Relaxed structures: P63/mmc Zr2InN(0001) on R3m RbIO3(11-20)

12 cells of Zr2InN(0001) on 4 of RbIO3(11-20), with [11-20] along [1-102]; the film is strained by +4.7% and −3.8% in the plane and −0.3% along its normal. The learned potential PET-MAD placed the film on the substrate, for up to three pairs of terminations. DFT then relaxed up to 6 Å on each side of the interface, with the rest of the substrate held and the rest of the film rigid, and the same atoms of each slab alone.

The interface (24 I, 24 In, 24 N, 72 O, 24 Rb and 48 Zr atoms), relaxed in r2SCAN+rVV10:
216
Lattice="0.0132 6.3239 0 -17.8734 0 0 0 0 46.08" pbc="T T F"
O -15.598 1.741 6.775
O -11.13 1.741 6.775
O -6.661 1.741 6.775
O -2.193 1.741 6.775
I -15.546 0.272 7.835
I -11.078 0.272 7.835
I -6.609 0.272 7.835
I -2.141 0.272 7.835
O -13.735 6.238 7.9
O -9.267 6.238 7.9
O -4.798 6.238 7.9
O -0.33 6.238 7.9
Rb -17.838 3.224 7.984
Rb -13.37 3.224 7.984
Rb -8.902 3.224 7.984
Rb -4.433 3.224 7.984
O -15.778 1.084 9.455
O -11.31 1.084 9.455
O -6.842 1.084 9.455
O -2.373 1.084 9.455
O -15.71 4.351 9.625
O -11.241 4.351 9.625
O -6.773 4.351 9.625
O -2.305 4.351 9.625
O -13.754 2.99 11.057
O -9.286 2.99 11.057
O -4.817 2.99 11.057
O -0.349 2.99 11.057
I -15.577 3.216 11.058
I -11.108 3.216 11.058
I -6.64 3.216 11.058
I -2.171 3.216 11.058
Rb -13.422 6.262 11.069
Rb -8.954 6.262 11.069
Rb -4.486 6.262 11.069
Rb -0.017 6.262 11.069
O -15.724 4.411 12.442
O -11.255 4.411 12.442
O -6.787 4.411 12.442
O -2.319 4.411 12.442
O -15.73 1.249 12.841
O -11.262 1.249 12.841
O -6.794 1.249 12.841
O -2.325 1.249 12.841
I -15.583 0.079 14.22
I -11.115 0.079 14.22
I -6.647 0.079 14.22
I -2.178 0.079 14.22
Rb -13.398 3.163 14.22
Rb -8.929 3.163 14.22
Rb -4.461 3.163 14.22
Rb 0.007 3.163 14.22
O -13.768 6.191 14.22
O -9.3 6.191 14.22
O -4.831 6.191 14.22
O -0.363 6.191 14.22
O -15.73 1.249 15.599
O -11.262 1.249 15.599
O -6.794 1.249 15.599
O -2.325 1.249 15.599
O -15.724 4.411 15.998
O -11.255 4.411 15.998
O -6.787 4.411 15.998
O -2.319 4.411 15.998
Rb -13.404 0.001 17.378
Rb -8.936 0.001 17.378
Rb -4.468 0.001 17.378
Rb 0.001 0.001 17.378
O -13.774 3.029 17.378
O -9.306 3.029 17.378
O -4.838 3.029 17.378
O -0.369 3.029 17.378
I -15.577 3.241 17.378
I -11.108 3.241 17.378
I -6.64 3.241 17.378
I -2.172 3.241 17.378
O -15.724 4.411 18.757
O -11.255 4.411 18.757
O -6.787 4.411 18.757
O -2.319 4.411 18.757
O -15.73 1.249 19.155
O -11.262 1.249 19.155
O -6.794 1.249 19.155
O -2.325 1.249 19.155
Rb -4.503 3.087 20.433
I -6.659 0.041 20.509
I -2.202 0.057 20.526
Rb -13.416 3.208 20.523
O -4.848 6.1 20.469
O -13.691 6.226 20.484
O -9.274 6.223 20.534
I -15.525 0.075 20.556
I -11.116 0.1 20.559
Rb -17.65 3.157 20.613
Rb -9.046 3.166 20.551
O -0.394 6.204 20.618
O -15.642 1.312 21.869
O -11.228 1.333 21.892
O -6.716 1.159 21.953
O -2.473 1.171 21.961
O -15.665 4.668 22.239
O -2.579 4.187 22.281
O -11.198 4.571 22.408
O -6.438 4.148 22.489
Rb -8.998 0.1 23.442
Rb -17.627 0.006 23.522
Rb -13.405 0.479 23.48
O -0.383 2.899 23.454
O -9.25 3.143 23.532
Rb -4.488 6.113 23.502
I -2.148 3.093 23.66
I -14.898 3.731 23.814
I -6.813 3.098 23.923
I -11.028 3.548 23.973
O -5.066 2.824 24.546
O -2.131 4.495 24.901
O -11.146 5.237 24.911
O -7.204 4.562 24.999
O -13.445 2.602 25.643
O -15.935 0.833 25.785
In -13.947 0.987 26.922
In -16.808 2.436 26.913
In -10.709 2.471 26.923
In -4.765 2.537 26.906
In -7.74 1.05 26.965
In -1.847 1.008 26.989
In -7.809 4.161 27.034
In -1.817 4.168 27.008
In -16.637 5.56 27.004
In -10.736 5.724 26.975
In -13.635 4.142 27.051
In -4.7 5.738 27.102
Zr -11.768 0.952 29.39
Zr -2.866 2.533 29.446
Zr -17.74 4.089 29.364
Zr -11.739 4.093 29.438
Zr -5.812 4.101 29.391
Zr -14.732 5.681 29.384
Zr -8.79 5.708 29.398
Zr -17.77 0.929 29.453
Zr -5.835 0.95 29.457
Zr -14.765 2.518 29.493
Zr -8.787 2.535 29.466
Zr -2.832 5.699 29.478
N -15.756 0.919 30.674
N -9.797 0.944 30.676
N -3.83 0.949 30.691
N -12.749 2.516 30.662
N -6.8 2.535 30.688
N -0.854 2.531 30.681
N -15.763 4.126 30.669
N -9.769 4.12 30.678
N -3.844 4.112 30.685
N -12.754 5.687 30.66
N -6.796 5.682 30.674
N -0.825 5.665 30.683
Zr -13.761 0.944 31.907
Zr -7.803 0.944 31.907
Zr -1.845 0.944 31.907
Zr -16.737 2.525 31.907
Zr -10.779 2.525 31.907
Zr -4.821 2.525 31.907
Zr -13.755 4.106 31.907
Zr -7.797 4.106 31.907
Zr -1.839 4.106 31.907
Zr -16.73 5.687 31.907
Zr -10.772 5.687 31.907
Zr -4.815 5.687 31.907
In -17.802 0.946 34.373
In -11.844 0.946 34.373
In -5.887 0.946 34.373
In -14.82 2.527 34.373
In -8.862 2.527 34.373
In -2.904 2.527 34.373
In -17.796 4.108 34.373
In -11.838 4.108 34.373
In -5.88 4.108 34.373
In -14.813 5.689 34.373
In -8.856 5.689 34.373
In -2.898 5.689 34.373
Zr -13.743 0.933 36.838
Zr -7.785 0.933 36.838
Zr -1.827 0.933 36.838
Zr -16.718 2.514 36.838
Zr -10.76 2.514 36.838
Zr -4.803 2.514 36.838
Zr -13.736 4.095 36.838
Zr -7.778 4.095 36.838
Zr -1.82 4.095 36.838
Zr -16.712 5.676 36.838
Zr -10.754 5.676 36.838
Zr -4.796 5.676 36.838
N -15.736 0.934 38.028
N -9.778 0.934 38.028
N -3.82 0.934 38.028
N -12.754 2.515 38.028
N -6.796 2.515 38.028
N -0.838 2.515 38.028
N -15.729 4.096 38.028
N -9.771 4.096 38.028
N -3.814 4.096 38.028
N -12.747 5.677 38.028
N -6.789 5.677 38.028
N -0.831 5.677 38.028
Zr -17.773 0.933 39.318
Zr -11.815 0.933 39.318
Zr -5.857 0.933 39.318
Zr -14.791 2.514 39.318
Zr -8.833 2.514 39.318
Zr -2.875 2.514 39.318
Zr -17.767 4.095 39.318
Zr -11.809 4.095 39.318
Zr -5.851 4.095 39.318
Zr -14.784 5.676 39.318
Zr -8.826 5.676 39.318
Zr -2.869 5.676 39.318

The strained slab of P63/mmc Zr2InN(0001) alone (24 In, 24 N and 48 Zr atoms), relaxed in r2SCAN+rVV10:
96
Lattice="0.0132 6.3239 0 -17.8734 0 0 0 0 25.6" pbc="T T F"
In -13.698 0.782 6.601
In -7.74 0.782 6.601
In -1.782 0.782 6.601
In -16.673 2.363 6.601
In -10.716 2.363 6.601
In -4.758 2.363 6.601
In -13.691 3.944 6.601
In -7.733 3.944 6.601
In -1.776 3.944 6.601
In -16.667 5.525 6.601
In -10.709 5.525 6.601
In -4.751 5.525 6.601
Zr -17.75 0.79 9.1
Zr -11.792 0.79 9.1
Zr -5.835 0.79 9.1
Zr -14.768 2.371 9.1
Zr -8.81 2.371 9.1
Zr -2.852 2.371 9.1
Zr -17.744 3.952 9.1
Zr -11.786 3.952 9.1
Zr -5.828 3.952 9.1
Zr -14.761 5.533 9.1
Zr -8.803 5.533 9.1
Zr -2.846 5.533 9.1
N -15.761 0.79 10.348
N -9.803 0.79 10.348
N -3.846 0.79 10.348
N -12.779 2.371 10.348
N -6.821 2.371 10.348
N -0.863 2.371 10.348
N -15.755 3.952 10.348
N -9.797 3.952 10.348
N -3.839 3.952 10.348
N -12.772 5.533 10.348
N -6.815 5.533 10.348
N -0.857 5.533 10.348
Zr -13.773 0.791 11.578
Zr -7.816 0.791 11.578
Zr -1.858 0.791 11.578
Zr -16.749 2.372 11.578
Zr -10.791 2.372 11.578
Zr -4.833 2.372 11.578
Zr -13.767 3.952 11.578
Zr -7.809 3.952 11.578
Zr -1.851 3.952 11.578
Zr -16.742 5.533 11.578
Zr -10.784 5.533 11.578
Zr -4.827 5.533 11.578
In -17.814 0.792 14.044
In -11.857 0.792 14.044
In -5.899 0.792 14.044
In -14.832 2.373 14.044
In -8.874 2.373 14.044
In -2.917 2.373 14.044
In -17.808 3.954 14.044
In -11.85 3.954 14.044
In -5.892 3.954 14.044
In -14.826 5.535 14.044
In -8.868 5.535 14.044
In -2.91 5.535 14.044
Zr -13.755 0.779 16.509
Zr -7.797 0.779 16.509
Zr -1.839 0.779 16.509
Zr -16.73 2.36 16.509
Zr -10.773 2.36 16.509
Zr -4.815 2.36 16.509
Zr -13.748 3.941 16.509
Zr -7.79 3.941 16.509
Zr -1.833 3.941 16.509
Zr -16.724 5.522 16.509
Zr -10.766 5.522 16.509
Zr -4.808 5.522 16.509
N -15.748 0.78 17.699
N -9.79 0.78 17.699
N -3.832 0.78 17.699
N -12.766 2.361 17.699
N -6.808 2.361 17.699
N -0.85 2.361 17.699
N -15.741 3.942 17.699
N -9.784 3.942 17.699
N -3.826 3.942 17.699
N -12.759 5.523 17.699
N -6.801 5.523 17.699
N -0.843 5.523 17.699
Zr -17.785 0.779 18.989
Zr -11.828 0.779 18.989
Zr -5.87 0.779 18.989
Zr -14.803 2.36 18.989
Zr -8.845 2.36 18.989
Zr -2.888 2.36 18.989
Zr -17.779 3.941 18.989
Zr -11.821 3.941 18.989
Zr -5.863 3.941 18.989
Zr -14.797 5.522 18.989
Zr -8.839 5.522 18.989
Zr -2.881 5.522 18.989
